Relaxed structures: P63/mmc NbSe2(0001) on P63/mmc Nb2AlC(10-10)

8 cells of NbSe2(0001) on 2 of Nb2AlC(10-10), with [1-100] along [1-210]; the film is strained by +3.1% and +0.4% in the plane and −1.2% along its normal. The learned potential PET-MAD placed the film on the substrate, for up to three pairs of terminations. DFT then relaxed up to 6 Å on each side of the interface, with the rest of the substrate held and the rest of the film rigid, and the same atoms of each slab alone.

The interface (20 Al, 20 C, 56 Nb and 32 Se atoms), relaxed in r2SCAN+rVV10:
128
Lattice="6.1932 0 0 0 13.9224 0 0 0 38.4" pbc="T T F"
Al 0 10.435 6.912
Al 3.096 10.435 6.912
Nb 1.551 8.145 7.542
Nb 4.648 8.145 7.542
Nb 1.55 12.727 7.543
Nb 4.647 12.727 7.543
C 3.096 0.144 8.135
C 6.192 0.144 8.135
C 0 6.803 8.137
C 3.097 6.803 8.137
Nb 1.548 1.219 9.16
Nb 4.645 1.219 9.16
Nb 1.549 5.733 9.166
Nb 4.646 5.733 9.166
Al 1.55 10.438 9.237
Al 4.646 10.438 9.237
Nb 0.002 8.19 10.034
Nb 3.099 8.19 10.034
Nb 0.003 12.692 10.042
Nb 3.1 12.692 10.042
Al 0.001 3.478 10.104
Al 3.098 3.478 10.104
C 1.549 0.022 10.943
C 4.645 0.022 10.943
C 1.549 6.941 10.944
C 4.645 6.941 10.944
Nb -0.001 1.247 11.836
Nb 3.096 1.247 11.836
Nb 0 5.715 11.837
Nb 3.097 5.715 11.837
Al 3.094 10.44 11.807
Al 6.191 10.44 11.807
Al 1.548 3.481 12.706
Al 4.645 3.481 12.706
Nb 1.548 8.212 12.706
Nb 4.645 8.212 12.706
Nb 1.548 12.672 12.706
Nb 4.645 12.672 12.706
C 0 0 13.6
C 3.097 0 13.6
C 0 6.961 13.6
C 3.097 6.961 13.6
Nb 1.548 1.25 14.494
Nb 4.645 1.25 14.494
Nb 1.548 5.711 14.494
Nb 4.645 5.711 14.494
Al 1.548 10.442 14.494
Al 4.645 10.442 14.494
Al 0.001 3.481 15.332
Al 3.097 3.479 15.332
Nb 0 8.21 15.363
Nb 3.102 8.21 15.364
Nb 0.005 12.673 15.365
Nb 3.097 12.673 15.363
C 1.554 6.996 16.273
C 4.65 6.985 16.279
C 1.554 13.897 16.28
C 4.651 13.885 16.276
Al 0.008 10.441 17.149
Al 3.104 10.442 17.149
Nb 3.116 1.213 17.171
Nb 6.19 1.216 17.166
Nb 0.019 5.747 17.169
Nb 3.094 5.743 17.165
Al 1.559 3.482 17.824
Al 4.657 3.478 17.823
Nb 1.558 8.209 18.052
Nb 4.651 8.218 18.069
Nb 1.554 12.665 18.07
Nb 4.654 12.67 18.058
C 0.021 7.101 19.014
C 3.095 7.081 19.011
C 3.117 13.781 19.017
C 6.191 13.801 19.013
Nb 1.561 1.184 19.648
Nb 4.658 5.777 19.646
Nb 4.644 1.092 19.914
Nb 1.548 5.868 19.912
Al 0.013 3.467 20.073
Al 3.111 3.493 20.071
Se 4.704 9.544 21.884
Se 1.607 11.367 21.897
Se 1.646 7.735 21.993
Se 4.744 13.164 22
Se 1.641 0.973 22.227
Se 4.736 6.005 22.224
Se 4.782 2.587 22.271
Se 1.684 4.388 22.27
Nb 0.564 9.599 23.538
Nb 3.66 11.301 23.541
Nb 3.694 7.892 23.668
Nb 0.598 13.013 23.677
Nb 3.717 0.844 23.843
Nb 0.621 6.135 23.839
Nb 0.634 2.643 23.944
Nb 3.73 4.335 23.942
Se 4.763 9.631 25.217
Se 1.665 11.267 25.221
Se 1.651 7.96 25.29
Se 4.745 12.939 25.295
Se 1.633 0.78 25.418
Se 4.729 6.201 25.412
Se 4.761 2.56 25.517
Se 1.664 4.421 25.515
Se 5.817 0.873 28.376
Se 2.72 2.613 28.376
Se 5.817 4.353 28.376
Se 2.72 6.093 28.376
Se 5.817 7.834 28.376
Se 2.72 9.574 28.376
Se 5.817 11.314 28.376
Se 2.72 13.055 28.376
Nb 3.767 0.874 29.996
Nb 0.67 2.615 29.996
Nb 3.767 4.355 29.996
Nb 0.67 6.095 29.996
Nb 3.767 7.836 29.996
Nb 0.67 9.576 29.996
Nb 3.767 11.316 29.996
Nb 0.67 13.056 29.996
Se 5.818 0.872 31.64
Se 2.722 2.612 31.64
Se 5.818 4.353 31.64
Se 2.722 6.093 31.64
Se 5.818 7.833 31.64
Se 2.722 9.573 31.64
Se 5.818 11.314 31.64
Se 2.722 13.054 31.64

The strained slab of P63/mmc NbSe2(0001) alone (16 Nb and 32 Se atoms), relaxed in r2SCAN+rVV10:
48
Lattice="6.1932 0 0 0 13.9224 0 0 0 23.04" pbc="T T F"
Se 1.745 0.879 6.728
Se 4.841 2.62 6.728
Se 1.745 4.36 6.728
Se 4.841 6.1 6.728
Se 1.745 7.841 6.728
Se 4.841 9.581 6.728
Se 1.745 11.321 6.728
Se 4.841 13.062 6.728
Nb 3.803 0.879 8.38
Nb 0.706 2.619 8.38
Nb 3.803 4.36 8.38
Nb 0.706 6.1 8.38
Nb 3.803 7.84 8.38
Nb 0.706 9.581 8.38
Nb 3.803 11.321 8.38
Nb 0.706 13.061 8.38
Se 1.746 0.879 10.015
Se 4.843 2.619 10.015
Se 1.746 4.359 10.015
Se 4.843 6.1 10.015
Se 1.746 7.84 10.015
Se 4.843 9.58 10.015
Se 1.746 11.321 10.015
Se 4.843 13.061 10.015
Se 5.861 0.868 12.986
Se 2.765 2.609 12.986
Se 5.861 4.349 12.986
Se 2.765 6.089 12.986
Se 5.861 7.83 12.986
Se 2.765 9.57 12.986
Se 5.861 11.31 12.986
Se 2.765 13.05 12.986
Nb 3.811 0.87 14.606
Nb 0.714 2.611 14.606
Nb 3.811 4.351 14.606
Nb 0.714 6.091 14.606
Nb 3.811 7.831 14.606
Nb 0.714 9.572 14.606
Nb 3.811 11.312 14.606
Nb 0.714 13.052 14.606
Se 5.862 0.868 16.25
Se 2.766 2.608 16.25
Se 5.862 4.348 16.25
Se 2.766 6.089 16.25
Se 5.862 7.829 16.25
Se 2.766 9.569 16.25
Se 5.862 11.31 16.25
Se 2.766 13.05 16.25
